Relaxed structures from a DFT study of Tl on Ga's site at the coherent twin boundary on (111) in GaAs (F-43m); a rotation twin

They can include metastable forms, forms that only their symmetry keeps from distorting, and reference structures, such as a clean host or a free molecule. Many lattices were held, and may come from another functional. Learned potentials proposed many of the starting structures, and made any amorphous part.

A periodic cell with the fault and a point defect at one site (120 As, 119 Ga and 1 Tl atoms), relaxed in r2SCAN:
240
Lattice="12.0318 -6.9465 0 0 13.8931 0 0 0 32.7749" pbc="T T T"
As 6.016 -3.474 2.436
As 10.027 -3.474 2.437
As 0 0 2.439
As 4.01 0 2.437
As 8.021 0 2.428
As 2.005 3.473 2.437
As 6.015 3.473 2.436
As 10.026 3.474 2.437
As 0 6.947 2.436
As 4.01 6.947 2.428
As 8.021 6.946 2.437
As 2.005 10.42 2.437
Ga 6.019 -1.157 3.248
Ga 10.024 -1.156 3.248
Ga 8.021 2.313 3.248
Ga 2.008 5.791 3.248
Ga 6.013 5.79 3.248
Ga 4.011 9.259 3.248
Ga 8.022 -4.631 3.253
Ga 2.005 -1.157 3.256
Ga 0 2.315 3.256
Ga 4.011 2.315 3.253
Ga 10.027 5.789 3.256
Ga 0 9.262 3.253
As 8.023 -4.631 5.707
As 2.009 -1.159 5.71
As 6.023 -1.156 5.7
As 10.024 -1.153 5.7
As 0.002 2.318 5.71
As 4.012 2.315 5.707
As 8.021 2.31 5.7
As 2.011 5.793 5.7
As 6.011 5.79 5.7
As 10.026 5.787 5.71
As 0.001 9.262 5.707
As 4.014 9.256 5.7
Ga 10.028 -5.788 6.532
Ga 4.024 -2.322 6.512
Ga 8.025 -2.316 6.53
Ga 2.008 1.158 6.532
Ga 6.016 1.156 6.53
Ga 10.028 1.16 6.53
Ga 0.002 4.644 6.512
Ga 4.01 4.631 6.53
Ga 8.012 4.625 6.512
Ga 2.008 8.107 6.53
Ga 6.019 8.103 6.53
Ga 0.002 11.577 6.532
As 10.029 -5.789 9.002
As 4.035 -2.329 8.973
As 8.028 -2.317 8.999
As 2.008 1.157 9.002
As 6.015 1.153 8.999
As 10.026 1.162 8.999
As 4.008 4.631 8.999
As 8.002 4.618 8.973
As 0.002 4.655 8.973
As 2.01 8.109 8.999
As 6.021 8.1 8.999
As 0.002 11.577 9.002
Ga 8.024 -4.632 9.822
Ga 2.033 -1.173 9.786
Ga 6.023 -1.161 9.82
Ga 10.028 -1.152 9.82
Ga 0.002 2.345 9.785
Ga 4.012 2.315 9.822
Ga 8.018 2.312 9.82
Ga 2.007 5.794 9.82
Ga 6.013 5.785 9.82
Ga 10.003 5.773 9.785
Ga 0.002 9.262 9.822
Ga 4.018 9.258 9.82
As 2.152 -1.242 12.219
As 0.003 2.481 12.218
As 9.885 5.706 12.218
As 8.028 -4.634 12.278
As 6.046 -1.168 12.276
As 10.024 -1.13 12.276
As 4.008 2.312 12.278
As 8.001 2.297 12.276
As 2.013 5.817 12.276
As 5.992 5.779 12.276
As 4.035 9.244 12.276
As 0.002 9.267 12.278
Ga 6.025 -3.477 13.1
Ga 10.01 -3.435 13.098
Tl 0.003 -0.001 13.102
Ga 4.057 -0.004 13.098
Ga 8.024 0 13.1
Ga 10.004 3.436 13.098
Ga 2.027 3.512 13.098
Ga 6.011 3.469 13.1
Ga 4.013 6.946 13.1
Ga 7.98 6.943 13.098
Ga 0.002 6.954 13.1
Ga 2.032 10.383 13.098
As 6.019 -3.474 15.557
As 10.029 -3.474 15.557
As 4.012 -0.001 15.557
As 8.023 0 15.558
As 2.006 3.473 15.557
As 6.016 3.472 15.557
As 10.027 3.474 15.557
As 0.002 6.948 15.557
As 4.013 6.946 15.558
As 8.023 6.945 15.556
As 2.007 10.42 15.557
As 0.003 0 15.738
Ga 10.005 -5.777 16.418
Ga 4.013 -2.317 16.377
Ga 8.023 -2.316 16.378
Ga 2.029 1.17 16.418
Ga 6.017 1.157 16.378
Ga 10.027 1.158 16.378
Ga 0.001 4.632 16.377
Ga 4.011 4.631 16.378
Ga 8.021 4.63 16.377
Ga 2.007 8.104 16.378
Ga 6.018 8.103 16.378
Ga 0.001 11.551 16.418
As 4.011 -2.316 18.833
As 8.019 -2.316 18.835
As 6.017 1.159 18.835
As 10.027 1.156 18.835
As 0 4.631 18.833
As 4.012 4.631 18.835
As 8.021 4.631 18.833
As 2.005 8.102 18.835
As 6.015 8.105 18.835
As 10.011 -5.78 18.866
As 2.021 1.166 18.866
As 0 11.559 18.866
Ga 8.008 -4.624 19.671
Ga 2.007 -1.16 19.658
Ga 6.015 -1.157 19.652
Ga 10.025 -1.159 19.652
Ga 0 2.318 19.658
Ga 4.022 2.322 19.671
Ga 8.022 2.315 19.652
Ga 2.006 5.787 19.652
Ga 6.016 5.79 19.652
Ga 10.024 5.787 19.658
Ga 0 9.247 19.671
Ga 4.009 9.261 19.652
As 8.013 -4.628 22.12
As 12.03 -4.629 22.111
As 2.005 -1.159 22.111
As 6.014 -1.158 22.106
As 10.025 -1.158 22.106
As 4.015 2.319 22.119
As 8.02 2.315 22.106
As 12.03 2.309 22.119
As 2.003 5.788 22.106
As 6.014 5.789 22.106
As 10.023 5.788 22.111
As 4.008 9.262 22.106
Ga 10.023 -3.472 22.932
Ga 4.01 0 22.932
Ga 8.019 0 22.93
Ga 12.029 -0.006 22.936
Ga 2.004 3.474 22.932
Ga 6.018 3.475 22.936
Ga 10.023 3.471 22.932
Ga 4.008 6.946 22.93
Ga 8.017 6.946 22.933
Ga 12.029 6.946 22.931
Ga 2.004 10.418 22.932
Ga 6.009 10.422 22.937
As 10.024 -3.473 25.4
As 4.008 0 25.4
As 8.018 0 25.398
As 12.029 -0.002 25.402
As 2.002 3.474 25.399
As 6.015 3.474 25.402
As 10.023 3.473 25.4
As 4.008 6.947 25.398
As 8.018 6.946 25.4
As 12.029 6.947 25.399
As 2.003 10.419 25.4
As 6.011 10.421 25.403
Ga 8.019 -4.631 26.217
Ga 12.029 -4.631 26.218
Ga 2.003 -1.158 26.218
Ga 6.014 -1.157 26.219
Ga 10.023 -1.158 26.219
Ga 4.009 2.316 26.217
Ga 8.019 2.315 26.219
Ga 12.029 2.315 26.217
Ga 2.004 5.789 26.219
Ga 6.013 5.79 26.219
Ga 10.024 5.789 26.218
Ga 4.008 9.262 26.219
As 12.029 -4.631 28.67
As 6.014 -1.158 28.671
As 10.023 -1.158 28.671
As 4.007 2.315 28.669
As 8.019 2.315 28.671
As 12.029 2.316 28.669
As 2.003 5.789 28.671
As 6.013 5.789 28.671
As 10.024 5.789 28.671
As 4.008 9.262 28.671
As 8.019 9.262 28.669
As 2.002 12.735 28.67
Ga 10.024 -5.789 29.487
Ga 4.008 -2.315 29.486
Ga 8.019 -2.316 29.486
Ga 12.029 -2.315 29.487
Ga 2.003 1.158 29.486
Ga 6.013 1.158 29.486
Ga 10.025 1.158 29.486
Ga 4.008 4.63 29.486
Ga 8.019 4.631 29.487
Ga 12.029 4.631 29.487
Ga 2.002 8.105 29.486
Ga 6.014 8.105 29.486
As 10.025 -5.789 31.941
As 4.009 -2.316 31.941
As 8.02 -2.317 31.94
As 12.03 -2.316 31.941
As 2.003 1.158 31.941
As 6.013 1.158 31.94
As 10.026 1.158 31.94
As 4.009 4.63 31.94
As 8.019 4.631 31.941
As 12.03 4.631 31.941
As 2.003 8.105 31.94
As 6.015 8.104 31.94
Ga 12.031 -6.946 32.759
Ga 6.015 -3.473 32.757
Ga 10.025 -3.474 32.758
Ga 4.009 0 32.758
Ga 8.02 0 32.751
Ga 12.03 0 32.757
Ga 2.004 3.473 32.758
Ga 6.014 3.473 32.757
Ga 10.025 3.474 32.758
Ga 4.009 6.947 32.751
Ga 8.02 6.947 32.758
Ga 2.004 10.421 32.758

A periodic cell with the fault and a point defect at one site (120 As, 119 Ga and 1 Tl atoms), relaxed in r2SCAN:
240
Lattice="12.0318 -6.9465 0 0 13.8931 0 0 0 32.7749" pbc="T T T"
As 6.013 -3.472 2.443
As 10.025 -3.474 2.443
As 4.01 0.001 2.442
As 8.02 0 2.444
As 2.005 3.473 2.442
As 6.017 3.475 2.443
As 10.027 3.473 2.443
As -0.001 6.944 2.443
As 4.01 6.946 2.444
As 8.021 6.948 2.442
As 2.004 10.419 2.442
As 0 0 2.623
Ga 8.019 -4.63 3.263
Ga 2.028 -1.171 3.302
Ga 6.015 -1.157 3.263
Ga 10.025 -1.158 3.264
Ga 0 2.342 3.302
Ga 4.012 2.317 3.262
Ga 8.022 2.316 3.264
Ga 2.005 5.788 3.264
Ga 6.016 5.79 3.263
Ga 10.004 5.776 3.302
Ga 0 9.26 3.263
Ga 4.009 9.262 3.264
As 8.022 -4.629 5.718
As 2.023 -1.166 5.748
As 6.018 -1.158 5.719
As 10.028 -1.155 5.719
As 0.001 2.336 5.748
As 4.012 2.317 5.717
As 8.02 2.317 5.719
As 2.005 5.792 5.719
As 6.016 5.789 5.719
As 10.011 5.781 5.749
As 0.001 9.263 5.718
As 4.013 9.263 5.719
Ga 10.026 -5.786 6.547
Ga 8.024 -2.313 6.542
Ga 2.008 1.16 6.547
Ga 6.017 1.158 6.542
Ga 10.026 1.16 6.542
Ga 4.01 4.634 6.542
Ga 2.008 8.107 6.542
Ga 6.017 8.104 6.542
Ga 0.001 11.577 6.547
Ga 4.024 -2.321 6.562
Ga 0.001 4.647 6.562
Ga 8.01 4.626 6.562
As 10.027 -5.786 9.014
As 4.018 -2.317 9.025
As 8.025 -2.313 9.011
As 2.008 1.16 9.015
As 6.017 1.159 9.011
As 10.028 1.162 9.011
As 0.002 4.64 9.025
As 4.011 4.633 9.011
As 8.017 4.63 9.025
As 2.008 8.108 9.011
As 6.019 8.105 9.011
As 0.002 11.579 9.015
Ga 8.022 -4.628 9.832
Ga 2.008 -1.156 9.832
Ga 6.022 -1.155 9.836
Ga 10.026 -1.152 9.836
Ga 0.001 2.319 9.832
Ga 4.012 2.318 9.832
Ga 8.021 2.314 9.835
Ga 2.009 5.794 9.836
Ga 6.013 5.791 9.835
Ga 10.026 5.79 9.832
Ga 0.002 9.264 9.833
Ga 4.014 9.26 9.836
As 8.023 -4.628 12.285
As 2.008 -1.155 12.285
As 6.02 -1.154 12.287
As 10.028 -1.154 12.288
As 0.003 2.319 12.284
As 4.014 2.319 12.285
As 8.024 2.317 12.287
As 2.009 5.793 12.287
As 6.017 5.792 12.287
As 10.029 5.792 12.285
As 0.003 9.264 12.285
As 4.013 9.263 12.287
Ga 6.018 -3.47 13.102
Ga 10.029 -3.471 13.101
Ga 0.002 0.003 13.101
Ga 4.013 0.003 13.101
Ga 8.024 0.003 13.106
Ga 2.008 3.476 13.101
Ga 6.018 3.476 13.102
Ga 10.029 3.476 13.101
Ga 0.002 6.949 13.102
Ga 4.013 6.949 13.106
Ga 8.023 6.949 13.101
Ga 2.008 10.422 13.101
As 6.018 -3.471 15.556
As 10.029 -3.472 15.555
As 0.002 0.002 15.555
As 4.013 0.002 15.555
As 8.024 0.002 15.559
As 2.008 3.475 15.555
As 6.019 3.475 15.556
As 10.029 3.475 15.555
As 0.002 6.948 15.556
As 4.013 6.948 15.559
As 8.023 6.949 15.555
As 2.007 10.422 15.555
Ga 10.029 -5.787 16.372
Ga 4.012 -2.314 16.372
Ga 8.023 -2.315 16.372
Ga 2.007 1.159 16.372
Ga 6.017 1.16 16.372
Ga 10.029 1.16 16.372
Ga 0.002 4.632 16.372
Ga 4.013 4.632 16.372
Ga 8.023 4.633 16.372
Ga 2.006 8.106 16.372
Ga 6.018 8.107 16.372
Ga 0.002 11.579 16.372
As 10.027 -5.789 18.827
As 4.011 -2.315 18.827
As 8.022 -2.316 18.826
As 2.006 1.158 18.827
As 6.016 1.158 18.826
As 10.028 1.158 18.826
As 0.001 4.63 18.827
As 4.012 4.63 18.826
As 8.022 4.631 18.827
As 2.005 8.104 18.826
As 6.017 8.105 18.826
As 0.001 11.577 18.827
Ga 8.022 -4.631 19.644
Ga 2.005 -1.158 19.644
Ga 6.017 -1.157 19.641
Ga 10.026 -1.158 19.641
Ga 0 2.315 19.643
Ga 4.011 2.315 19.644
Ga 8.022 2.315 19.641
Ga 2.007 5.788 19.641
Ga 6.016 5.789 19.641
Ga 10.027 5.789 19.643
Ga 0.001 9.262 19.644
Ga 4.011 9.261 19.641
As 6.015 -1.157 22.093
As 10.024 -1.161 22.093
As -0.001 2.312 22.097
As 4.011 2.314 22.097
As 8.023 2.313 22.093
As 2.007 5.786 22.093
As 6.015 5.789 22.093
As 10.027 5.788 22.097
As -0.001 9.259 22.097
As 4.008 9.259 22.093
As 8.02 9.261 22.097
As 2.004 12.734 22.097
Ga 10.026 -3.475 22.918
Ga 4.01 -0.002 22.918
Ga 8.02 -0.002 22.92
Ga 2.004 3.471 22.918
Ga 6.019 3.474 22.912
Ga 10.025 3.472 22.918
Ga -0.001 6.94 22.912
Ga 4.01 6.945 22.92
Ga 8.02 6.945 22.918
Ga 2.005 10.418 22.918
Ga 6.011 10.421 22.912
Ga -0.001 13.891 22.923
As 10.024 -3.477 25.385
As 4.009 -0.001 25.385
As 8.02 -0.003 25.389
As 12.03 -0.014 25.377
As 2.005 3.469 25.385
As 6.024 3.476 25.377
As 10.027 3.47 25.385
As 4.009 6.944 25.389
As 8.02 6.946 25.385
As 12.03 6.944 25.392
As 2.002 10.417 25.386
As 6.005 10.423 25.377
Ga 6.013 -1.158 26.207
Ga 10.025 -1.163 26.207
Ga -0.001 2.314 26.21
Ga 4.022 2.32 26.189
Ga 8.023 2.314 26.207
Ga 2.005 5.783 26.207
Ga 6.017 5.788 26.207
Ga 10.024 5.786 26.21
Ga -0.001 9.245 26.189
Ga 4.007 9.261 26.207
Ga 8.008 9.267 26.189
Ga 2.005 12.732 26.21
As 4.03 2.326 28.635
As 12.03 2.288 28.635
As 7.998 9.272 28.635
As 12.03 -4.633 28.665
As 6.011 -1.157 28.662
As 10.023 -1.164 28.662
As 8.024 2.314 28.662
As 2.004 5.782 28.662
As 6.017 5.79 28.662
As 10.024 5.786 28.664
As 4.004 9.26 28.662
As 2.004 12.732 28.664
Ga 2.03 1.17 29.443
Ga 12.03 4.599 29.444
Ga 9.999 8.117 29.444
Ga 8.015 -2.315 29.48
Ga 12.03 -2.318 29.484
Ga 10.025 1.15 29.479
Ga 6.019 1.159 29.479
Ga 4.014 4.632 29.479
Ga 8.02 4.629 29.483
Ga 2.003 8.096 29.479
Ga 6.009 8.105 29.479
Ga 4.009 11.575 29.484
As 7.997 -2.299 31.937
As 12.03 -2.322 31.941
As 10.02 1.128 31.937
As 2.147 1.239 31.879
As 6.041 1.166 31.937
As 12.03 4.463 31.879
As 4.031 4.648 31.937
As 8.024 4.632 31.941
As 2.008 8.075 31.937
As 5.987 8.113 31.937
As 9.881 8.187 31.88
As 4.004 11.579 31.941
Ga 10 -3.438 32.759
Ga 4.053 0.002 32.758
Ga 8.02 -0.001 32.762
Ga 12.03 -0.008 32.761
Ga 10.006 3.432 32.759
Ga 2.029 3.508 32.758
Ga 6.021 3.476 32.761
Ga 4.009 6.945 32.762
Ga 7.976 6.949 32.758
Tl 12.03 6.945 32.761
Ga 2.023 10.379 32.759
Ga 6.008 10.422 32.761
